Relaxed surfaces of FeVO4 (P2/c)

Miller indices refer to the conventional cell with roughly a = 4.5 Å, b = 5.5 Å, c = 4.8 Å, beta = 90.5°. A slab's termination, or an adsorbate's site, needn't be the most stable one. Unless it was free, the lattice is the bulk crystal's, which may come from another functional.

A (010) slab (8 Fe, 32 O and 8 V atoms), relaxed in r2SCAN+U:
48
Lattice="4.796 0 0 0.0865 9.0068 0 0 0 24.218" pbc="T T F"
O 2.711 1.078 7.244
O 4.526 3.425 7.244
O 2.754 5.582 7.244
O 4.569 7.929 7.244
Fe 1.221 2.252 7.798
Fe 1.264 6.755 7.799
V 3.597 0 8.242
V 3.64 4.504 8.242
O 0.264 1.008 8.759
O 2.177 3.495 8.759
O 0.308 5.511 8.76
O 2.22 7.999 8.76
O 2.684 1.001 9.949
O 4.553 3.503 9.949
O 2.728 5.504 9.949
O 4.596 8.006 9.949
V 1.199 0 10.379
V 1.242 4.503 10.379
Fe 3.619 2.252 11.077
Fe 3.662 6.755 11.077
O 0.469 1.158 11.442
O 1.972 3.346 11.442
O 0.513 5.661 11.442
O 2.015 7.849 11.442
O 2.867 1.158 12.776
O 4.37 3.346 12.776
O 2.911 5.661 12.776
O 4.413 7.849 12.776
Fe 1.221 2.252 13.141
Fe 1.264 6.755 13.141
V 3.597 0 13.839
V 3.64 4.503 13.839
O 0.286 1.001 14.269
O 2.155 3.503 14.269
O 0.33 5.504 14.269
O 2.198 8.006 14.269
O 2.662 1.008 15.459
O 4.575 3.495 15.459
O 2.706 5.511 15.458
O 4.618 7.999 15.458
V 1.199 0 15.976
V 1.242 4.504 15.976
Fe 3.619 2.252 16.42
Fe 3.662 6.755 16.419
O 0.313 1.078 16.974
O 2.128 3.425 16.974
O 0.356 5.582 16.974
O 2.171 7.929 16.974

A (11-1) slab (16 Fe, 64 O and 16 V atoms), relaxed in r2SCAN+U:
96
Lattice="7.3067 0 0 1.0675 11.513 0 0 0 25.2858" pbc="T T F"
O 5.469 1.538 7.335
O 2.35 7.295 7.335
O 3.463 5.054 7.528
O 7.65 10.811 7.528
O 2.937 2.212 7.607
O 7.124 7.968 7.607
O 0.304 2.68 8.163
Fe 2.01 3.814 8.203
O 0.718 5.322 8.158
O 4.492 8.437 8.163
Fe 6.197 9.571 8.203
O 4.905 11.078 8.158
V 7.059 0.728 8.309
V 3.94 6.484 8.309
V 4.161 1.385 8.377
V 1.041 7.142 8.377
Fe 6.482 4.126 8.745
Fe 3.362 9.883 8.745
O 1.293 0.129 8.958
O 5.481 5.885 8.958
O 4.861 3.134 9.284
O 1.741 8.891 9.284
O 6.039 0.728 9.652
O 2.919 6.485 9.652
O 2.34 3.76 10.089
O 6.528 9.517 10.089
O 3.481 1.403 10.247
O 7.668 7.16 10.247
O 7.118 4.332 10.58
O 3.998 10.088 10.58
V 4.129 3.167 10.949
V 1.01 8.923 10.949
Fe 2.095 0.347 10.978
Fe 6.282 6.103 10.978
O 0.739 1.825 11.148
O 4.926 7.581 11.148
O 4.482 4.861 11.268
O 1.363 10.618 11.268
V 1.126 3.472 11.468
V 5.313 9.229 11.469
Fe 6.33 0.593 11.558
Fe 3.21 6.349 11.558
O 5.409 2.385 11.868
O 2.289 8.142 11.868
O 1.68 5.4 12.178
O 5.868 11.157 12.178
O 2.822 3.009 12.347
O 7.009 8.766 12.347
O 2.319 0.249 12.939
O 6.506 6.005 12.939
O 0.341 3.614 13.108
O 4.528 9.371 13.108
O 7.039 0.873 13.418
O 3.919 6.629 13.418
Fe 6.118 2.666 13.728
Fe 2.998 8.422 13.728
V 0.895 5.543 13.817
V 5.082 11.299 13.817
O 4.846 4.154 14.018
O 1.726 9.91 14.018
O 4.402 1.434 14.137
O 1.282 7.19 14.137
V 1.012 0.092 14.336
Fe 3.046 2.911 14.308
V 5.199 5.848 14.336
Fe 7.233 8.668 14.308
O 2.21 4.683 14.706
O 6.397 10.44 14.706
O 1.66 1.855 15.039
O 5.847 7.612 15.039
O 6.987 5.255 15.197
O 3.868 11.011 15.197
O 6.409 2.53 15.634
O 3.289 8.286 15.634
O 0.28 0.124 16.002
O 4.467 5.88 16.002
O 3.847 3.13 16.328
O 8.034 8.886 16.328
Fe 2.846 4.888 16.541
Fe 7.034 10.645 16.541
V 0.98 1.873 16.908
V 5.167 7.629 16.908
V 5.388 2.53 16.977
V 2.268 8.287 16.977
O 4.836 0.578 17.123
O 1.304 3.693 17.128
Fe 7.318 5.201 17.083
O 1.717 6.335 17.123
O 5.491 9.45 17.128
Fe 4.199 10.957 17.083
O 2.204 1.047 17.679
O 6.391 6.803 17.678
O 5.865 3.961 17.758
O 2.745 9.717 17.758
O 6.978 1.72 17.951
O 3.859 7.476 17.951

A (110) slab (12 Fe, 48 O and 12 V atoms), relaxed in r2SCAN+U:
72
Lattice="4.796 0 0 0.0865 14.2361 0 0 0 24.2626" pbc="T T F"
O 1.041 2.117 6.962
O 1.537 5.989 7.034
O 1.085 9.235 6.962
O 1.58 13.107 7.034
V 1.031 0.497 7.642
Fe 1.325 4.093 7.575
V 1.074 7.615 7.642
Fe 1.368 11.211 7.575
O 4.245 0.146 8.067
O 4.289 7.264 8.067
O 3.003 3.497 8.173
O 3.046 10.615 8.173
O 1.849 0.785 9.161
O 0.385 4.392 9.189
O 1.892 7.903 9.161
O 0.428 11.51 9.189
V 3.611 3.5 9.764
Fe 3.559 7.099 9.828
V 3.654 10.618 9.764
Fe 3.603 14.217 9.828
O 4.326 1.936 10.006
O 2.724 5.38 10.002
O 4.369 9.055 10.006
O 2.768 12.498 10.002
O 2.096 3.155 10.749
O 2.14 10.273 10.749
O 0.45 6.584 10.805
O 0.493 13.702 10.805
Fe 1.166 1.495 11.042
V 1.209 5.044 10.982
Fe 1.209 8.613 11.042
V 1.252 12.161 10.982
O 4.493 4.12 11.517
O 4.536 11.238 11.517
O 2.812 0.56 11.689
O 2.855 7.678 11.689
O 1.941 5.128 12.573
O 1.984 12.246 12.573
O 0.26 1.569 12.746
O 0.303 8.687 12.746
Fe 3.587 4.193 13.221
Fe 3.63 11.311 13.221
V 3.544 0.645 13.281
V 3.587 7.763 13.281
O 2.656 2.534 13.513
O 4.346 6.222 13.457
O 2.7 9.652 13.513
O 4.39 13.34 13.457
O 2.028 0.309 14.261
O 0.427 3.752 14.257
O 2.072 7.427 14.261
O 0.47 10.87 14.257
Fe 1.237 5.708 14.435
Fe 1.28 12.826 14.435
V 1.142 2.188 14.499
V 1.185 9.306 14.499
O 4.368 1.297 15.074
O 2.903 4.904 15.102
O 4.411 8.415 15.074
O 2.947 12.022 15.102
O 1.75 2.192 16.089
O 1.793 9.31 16.09
O 0.507 5.543 16.195
O 0.551 12.661 16.195
V 3.722 5.191 16.62
V 3.765 12.31 16.62
Fe 3.428 1.596 16.688
Fe 3.471 8.714 16.688
O 3.259 6.818 17.228
O 3.302 13.936 17.228
O 3.711 3.571 17.3
O 3.755 10.69 17.3

A (111) slab (16 Fe, 64 O and 16 V atoms), relaxed in r2SCAN+U:
96
Lattice="7.3067 0 0 -0.9539 11.5947 0 0 0 26.0106" pbc="T T F"
O 6.627 1.22 7.002
O 2.497 7.017 7.002
O 3.691 2.662 7.83
O -0.439 8.459 7.83
O -0.005 5.794 7.926
O 3.172 11.591 7.926
O 1.591 0.075 8.278
O 4.768 5.872 8.278
V 3.065 1.191 8.505
V 7.174 1.154 8.473
O 1.176 2.476 8.503
V 3.044 6.952 8.473
V 6.241 6.989 8.505
O 4.352 8.274 8.503
Fe 0.886 4.295 8.722
Fe 4.062 10.093 8.721
Fe 4.232 4.126 8.855
Fe 0.102 9.924 8.855
O 2.545 5.112 9.045
O 5.721 10.909 9.045
O 5.96 1.97 9.443
O 1.83 7.767 9.443
O 6.936 4.402 10.137
O 2.806 10.199 10.136
O 3.328 1.354 10.192
O 6.504 7.151 10.193
O 4.26 3.827 10.725
O 0.13 9.624 10.725
O 0.659 0.625 10.998
O 3.835 6.422 10.998
Fe 5.212 1.981 11.18
Fe 1.082 7.778 11.18
O 1.785 3.494 11.435
O 4.962 9.292 11.435
O 5.515 0.059 11.617
V 3.063 4.978 11.551
O 1.385 5.856 11.617
V 6.24 10.775 11.551
Fe 2.105 1.63 11.79
V 0.026 4.429 11.773
Fe 5.282 7.427 11.79
V 3.203 10.226 11.773
O 6.619 2.846 12.224
O 2.488 8.644 12.224
O 6.103 5.503 12.427
O 1.973 11.3 12.427
O 3.907 2.115 12.806
O -0.223 7.913 12.806
O 3.457 4.922 13.205
O -0.674 10.72 13.205
O 1.261 1.535 13.583
O 4.437 7.332 13.583
O 0.745 4.191 13.786
O 3.921 9.989 13.786
V 0.031 2.609 14.238
Fe 5.258 5.408 14.22
V 3.207 8.406 14.238
Fe 1.128 11.205 14.22
O 5.978 1.181 14.394
O 1.848 6.979 14.394
V 4.3 2.06 14.46
V 0.17 7.857 14.46
O 5.578 3.543 14.576
O 1.448 9.341 14.576
Fe 2.151 5.057 14.831
Fe 5.328 10.854 14.831
O 3.528 0.615 15.012
O 6.705 6.413 15.012
O 3.103 3.211 15.286
O 6.28 9.008 15.286
O 4.035 5.684 15.818
O -0.095 11.481 15.818
O 0.427 2.636 15.874
O 3.603 8.433 15.874
O 1.403 5.068 16.568
O 4.579 10.865 16.568
O 4.819 1.926 16.966
O 0.688 7.723 16.966
Fe 3.131 2.911 17.156
Fe 6.308 8.709 17.156
Fe 6.478 2.742 17.289
Fe 2.348 8.54 17.289
V 1.123 0.049 17.505
V 4.32 0.086 17.538
O 6.187 4.561 17.508
V 4.299 5.846 17.505
V 0.189 5.884 17.538
O 2.057 10.359 17.508
O 2.596 1.166 17.733
O 5.772 6.963 17.733
O 0.061 1.244 18.085
O 3.238 7.041 18.084
O 3.672 4.376 18.181
O -0.458 10.173 18.181
O 4.867 0.021 19.009
O 0.737 5.818 19.009
